Relaxed structures: C2/m MgMoO4(110) on I-42d CuInSe2(110)

2 cells of MgMoO4(110) on 2 of CuInSe2(110), with [001] along [1-11]; the film is strained by +3.4% and −2.5% in the plane and +0.0% along its normal. The learned potential PET-MAD placed the film on the substrate, for up to three pairs of terminations. DFT then relaxed up to 6 Å on each side of the interface, with the rest of the substrate held and the rest of the film rigid, and the same atoms of each slab alone.

The interface (22 Cu, 22 In, 24 Mg, 24 Mo, 96 O and 44 Se atoms), relaxed in r2SCAN+rVV10:
232
Lattice="7.1032 0 0 2.323 13.3781 0 0 0 56" pbc="T T F"
Se 2.553 0.927 7.269
Se 7.266 7.616 7.269
Se 4.715 4.078 7.436
Se 2.325 10.767 7.436
In 5.195 6.515 8.14
In 2.805 13.204 8.14
Cu 2.667 3.074 8.157
Cu 7.38 9.763 8.157
Cu 3.309 0.126 9.378
Cu 8.022 6.815 9.378
Se 1.193 4.343 9.481
Se 5.906 11.032 9.481
In 5.916 3.265 9.583
In 3.526 9.954 9.583
Se 5.732 0.689 9.713
Se 3.342 7.378 9.713
Se 2.285 0.762 11.482
Se 6.998 7.451 11.482
In 2.359 3.377 11.605
Cu 4.705 6.684 11.589
In 7.072 10.066 11.605
Cu 9.418 13.373 11.589
Se 4.801 4.273 11.739
Se 2.411 10.962 11.739
Se 5.988 0.937 13.53
Se 3.598 7.626 13.53
In 3.552 0 13.653
Cu 5.908 3.345 13.653
In 1.161 6.689 13.653
Cu 3.518 10.034 13.653
Se 1.099 4.08 13.777
Se 5.812 10.769 13.777
Se 4.65 4.08 15.575
Se 2.26 10.769 15.575
In 0 0 15.699
Cu 2.357 3.345 15.699
In 4.713 6.689 15.699
Cu 7.07 10.034 15.699
Se 2.436 0.937 15.822
Se 7.149 7.626 15.822
Se 1.241 4.282 17.621
Se 5.954 10.971 17.621
Cu 3.552 0 17.745
In 5.908 3.345 17.745
Cu 1.161 6.689 17.745
In 3.518 10.034 17.745
Se 5.845 0.735 17.868
Se 3.455 7.424 17.868
Se 2.294 0.735 19.667
Se 7.007 7.424 19.667
Cu 0 0 19.79
In 2.357 3.345 19.79
Cu 4.713 6.689 19.79
In 7.07 10.034 19.79
Se 4.793 4.282 19.914
Se 2.403 10.971 19.914
Se 5.988 0.937 21.712
Se 3.598 7.626 21.712
In 3.552 0 21.836
Cu 5.908 3.345 21.836
In 1.161 6.689 21.836
Cu 3.518 10.034 21.836
Se 1.099 4.08 21.959
Se 5.812 10.769 21.959
Se 4.644 4.096 23.711
Se 2.243 10.768 23.743
Cu 2.351 3.356 23.907
In 4.694 6.7 23.884
Cu 7.045 10.037 23.914
In 2.321 13.367 23.866
Se 2.427 0.935 24.014
Se 7.13 7.62 24.005
In 5.988 3.344 25.809
Se 5.939 10.977 25.846
Se 1.3 4.295 25.862
In 3.517 10.034 25.901
Cu 3.441 -0.001 25.999
Se 5.765 0.758 25.981
Cu 8.079 6.698 26.018
Se 3.314 7.45 25.982
Cu 5.059 6.631 27.264
Cu 2.651 13.312 27.368
In 2.676 3.086 27.758
Se 4.89 4.359 27.906
In 7.152 9.873 27.885
Se 2.373 11.037 28.009
Se 2.421 0.599 28.068
Se 7.088 7.355 28.055
O 6.909 10.467 30.051
O 2.647 3.246 30.344
O 0.53 1.688 30.581
O 4.602 1.15 30.745
O 1.786 8.37 30.651
O 3.903 9.861 30.701
Mg 1.889 10.455 30.741
Mg 2.565 1.04 30.818
O 5.723 3.678 30.795
O 7.733 5.719 30.839
O 3.858 5.823 30.781
Mg 7.734 3.714 30.893
Mg 3.808 7.818 31.014
O 5.85 8.022 30.962
O 5.029 12.353 31.007
O 8.908 12.47 30.969
Mo 5.445 10.679 31.146
Mo 4.079 4.131 31.167
Mo 6.236 0.773 31.306
Mo 7.492 7.397 31.285
O 8.725 10.449 32.731
O 2.328 0.957 32.847
O 7.733 3.851 32.849
O 5.792 10.351 32.82
O 3.919 3.85 32.876
O 3.557 7.475 32.941
O 6.304 1.093 33.019
O 7.646 7.559 33.011
Mo 8.844 10.766 34.433
Mo 2.701 0.585 34.511
Mo 7.715 4.12 34.561
Mo 3.918 7.236 34.622
O 5.449 12.29 34.71
O 8.563 12.434 34.811
O 4.182 1.522 34.909
Mg 4.206 3.588 34.918
O 4.387 5.59 34.909
O 5.393 8.219 34.924
O 3.362 10.308 34.931
Mg 5.413 10.276 34.88
Mg 6.249 1.062 35.021
O 7.377 5.765 34.974
Mg 7.435 7.753 35.017
O 2.191 3.669 35.165
O 6.339 3.157 35.308
O 7.5 9.846 35.308
O 1.214 0.897 35.481
O 2.375 7.586 35.481
O 4.141 3.425 36.984
O 5.302 10.114 36.984
O 6.118 1.167 37.156
O 7.279 7.856 37.156
Mg 6.193 3.273 37.423
Mg 7.354 9.962 37.423
Mg 1.109 0.719 37.562
O 3.157 0.67 37.55
O 1.125 2.78 37.552
O 6.207 5.283 37.646
O 2.201 5.387 37.606
Mg 2.271 7.408 37.562
O 4.318 7.359 37.55
O 2.287 9.469 37.552
O 7.368 11.972 37.646
O 3.363 12.076 37.606
Mo 2.618 3.732 37.902
Mo 3.779 10.421 37.902
Mo 4.787 0.258 38.05
Mo 5.949 6.947 38.05
O 5.977 3.337 39.42
O 7.139 10.026 39.42
O 0.871 0.479 39.576
O 2.955 3.456 39.59
O 2.033 7.168 39.576
O 4.117 10.145 39.59
O 4.956 0.591 39.749
O 6.117 7.28 39.749
Mo 6.146 3.669 41.119
Mo 7.307 10.358 41.119
Mo 1.21 0.198 41.263
Mo 2.372 6.887 41.263
O 5.887 5.333 41.525
O 7.049 12.022 41.525
O 2.703 1.149 41.616
Mg 2.72 3.211 41.605
O 0.673 3.258 41.621
O 2.782 5.232 41.558
O 3.865 7.838 41.616
O 1.835 9.947 41.621
Mg 3.881 9.9 41.605
O 3.944 11.921 41.558
Mg 4.74 0.655 41.746
Mg 5.901 7.344 41.746
O 4.814 2.762 42.012
O 5.975 9.451 42.012
O 6.792 0.501 42.185
O 7.954 7.191 42.185
O 2.616 3.03 43.688
O 3.777 9.719 43.688
O 4.593 0.772 43.859
O 5.754 7.461 43.859
Mg 4.668 2.878 44.127
Mg 5.829 9.567 44.127
O 1.621 0.31 44.168
O 6.706 2.398 44.232
O 4.671 4.875 44.234
O 2.783 6.999 44.168
O 7.867 9.087 44.232
O 5.833 11.564 44.234
Mg 6.686 0.336 44.285
O 7.742 5.013 44.276
Mg 7.848 7.025 44.285
O 8.904 11.702 44.276
Mo 1.082 3.363 44.569
Mo 2.244 10.052 44.569
Mo 4.394 6.525 44.671
Mo 5.555 13.214 44.671
O 4.535 3.029 46.152
O 5.697 9.718 46.152
O 6.58 0.076 46.318
O 1.427 3.082 46.252
O 7.741 6.766 46.318
O 2.589 9.771 46.252
O 3.326 0.089 46.385
O 4.488 6.778 46.385
Mo 4.61 3.254 47.882
Mo 5.771 9.943 47.882
Mo 7.911 6.471 48.037
Mo 9.073 13.16 48.037
Mg 1.181 2.779 48.202
Mg 2.342 9.468 48.202
Mg 3.184 0.234 48.353
O 6.235 2.791 48.391
O 1.182 4.794 48.386
O 4.292 4.91 48.359
Mg 4.345 6.924 48.353
O 7.397 9.48 48.391
O 2.343 11.483 48.386
O 5.454 11.599 48.359
O 1.115 0.739 48.576
O 3.235 2.277 48.571
O 2.276 7.428 48.576
O 4.396 8.966 48.571
O 5.201 0.155 48.786
O 6.363 6.844 48.786

The strained slab of C2/m MgMoO4(110) alone (24 Mg, 24 Mo and 96 O atoms), relaxed in r2SCAN+rVV10:
144
Lattice="7.1032 0 0 2.323 13.3781 0 0 0 32" pbc="T T F"
O 5.703 3.778 6.78
O 6.864 10.467 6.78
O 0.566 1.659 6.989
O 2.691 3.19 6.998
O 1.727 8.348 6.989
O 3.853 9.879 6.998
O 4.675 1.141 7.172
Mg 7.722 3.706 7.223
O 7.785 5.715 7.208
O 3.782 5.819 7.191
O 5.836 7.83 7.172
Mg 8.883 10.395 7.223
O 8.947 12.404 7.208
O 4.943 12.508 7.191
Mg 2.627 1.144 7.38
Mg 3.789 7.833 7.38
Mo 4.158 4.144 7.541
Mo 5.319 10.833 7.541
Mo 6.301 0.68 7.681
Mo 7.463 7.369 7.681
O 7.563 3.835 9.194
O 8.725 10.524 9.194
O 2.371 0.856 9.331
O 4.331 3.851 9.258
O 3.533 7.545 9.331
O 5.493 10.54 9.258
O 6.38 0.909 9.409
O 7.542 7.598 9.409
Mo 7.673 4.106 10.905
Mo 8.835 10.795 10.905
Mo 2.728 0.581 11.013
Mo 3.89 7.269 11.013
O 4.209 1.547 11.336
Mg 4.22 3.609 11.302
O 4.336 5.62 11.301
O 7.385 5.756 11.339
O 5.371 8.236 11.336
Mg 5.382 10.298 11.302
O 5.497 12.309 11.301
O 8.546 12.445 11.339
Mg 6.249 1.067 11.426
O 2.181 3.633 11.414
Mg 7.411 7.756 11.426
O 3.343 10.322 11.414
O 6.319 3.167 11.724
O 7.481 9.856 11.724
O 1.195 0.906 11.896
O 2.356 7.595 11.896
O 4.122 3.435 13.4
O 5.283 10.124 13.4
O 6.099 1.177 13.571
O 7.26 7.866 13.571
Mg 6.173 3.283 13.839
Mg 7.335 9.972 13.839
Mg 1.09 0.728 13.978
O 3.137 0.679 13.965
O 1.106 2.789 13.967
O 2.182 5.396 14.021
Mg 2.251 7.417 13.978
O 4.299 7.368 13.965
O 2.268 9.478 13.967
O 3.344 12.085 14.021
O 6.188 5.292 14.061
O 7.349 11.981 14.061
Mo 2.598 3.742 14.317
Mo 3.76 10.431 14.317
Mo 4.768 0.268 14.465
Mo 5.929 6.957 14.465
O 5.958 3.346 15.835
O 7.12 10.036 15.835
O 0.852 0.488 15.992
O 2.936 3.465 16.005
O 2.014 7.177 15.992
O 4.098 10.154 16.005
O 4.936 0.6 16.165
O 6.098 7.289 16.165
Mo 6.127 3.679 17.535
Mo 7.288 10.368 17.535
Mo 1.191 0.207 17.679
Mo 2.353 6.896 17.679
O 5.868 5.343 17.94
O 7.029 12.032 17.94
O 2.684 1.159 18.031
Mg 2.701 3.22 18.02
O 0.654 3.267 18.036
O 2.763 5.241 17.974
O 3.845 7.848 18.031
Mg 3.862 9.909 18.02
O 1.815 9.956 18.036
O 3.925 11.93 17.974
Mg 4.721 0.665 18.161
Mg 5.882 7.354 18.161
O 4.795 2.771 18.427
O 5.956 9.46 18.427
O 6.773 0.511 18.6
O 7.934 7.2 18.6
O 2.596 3.039 20.103
O 3.758 9.728 20.103
O 4.574 0.781 20.275
O 5.735 7.47 20.275
Mg 4.649 2.887 20.543
Mg 5.81 9.576 20.543
O 1.602 0.319 20.583
O 6.687 2.407 20.648
O 4.652 4.884 20.65
O 2.764 7.008 20.583
O 7.848 9.096 20.648
O 5.814 11.573 20.65
Mg 6.667 0.345 20.7
O 7.723 5.022 20.691
Mg 7.829 7.034 20.7
O 8.885 11.711 20.691
Mo 1.063 3.372 20.985
Mo 2.225 10.061 20.985
Mo 4.375 6.534 21.087
Mo 5.536 13.223 21.087
O 4.516 3.038 22.567
O 5.677 9.727 22.567
O 6.56 0.086 22.733
O 1.408 3.091 22.667
O 7.722 6.775 22.733
O 2.57 9.78 22.667
O 3.307 0.098 22.8
O 4.468 6.787 22.8
Mo 4.591 3.264 24.297
Mo 5.752 9.953 24.297
Mo 7.892 6.48 24.452
Mo 9.054 13.169 24.452
Mg 1.162 2.788 24.618
Mg 2.323 9.477 24.618
Mg 3.164 0.244 24.769
O 6.216 2.8 24.806
O 1.163 4.803 24.801
O 4.273 4.919 24.775
Mg 4.326 6.933 24.769
O 7.378 9.489 24.806
O 2.324 11.492 24.801
O 5.435 11.608 24.775
O 1.095 0.748 24.991
O 3.216 2.286 24.986
O 2.257 7.437 24.991
O 4.377 8.975 24.986
O 5.182 0.164 25.201
O 6.343 6.853 25.201
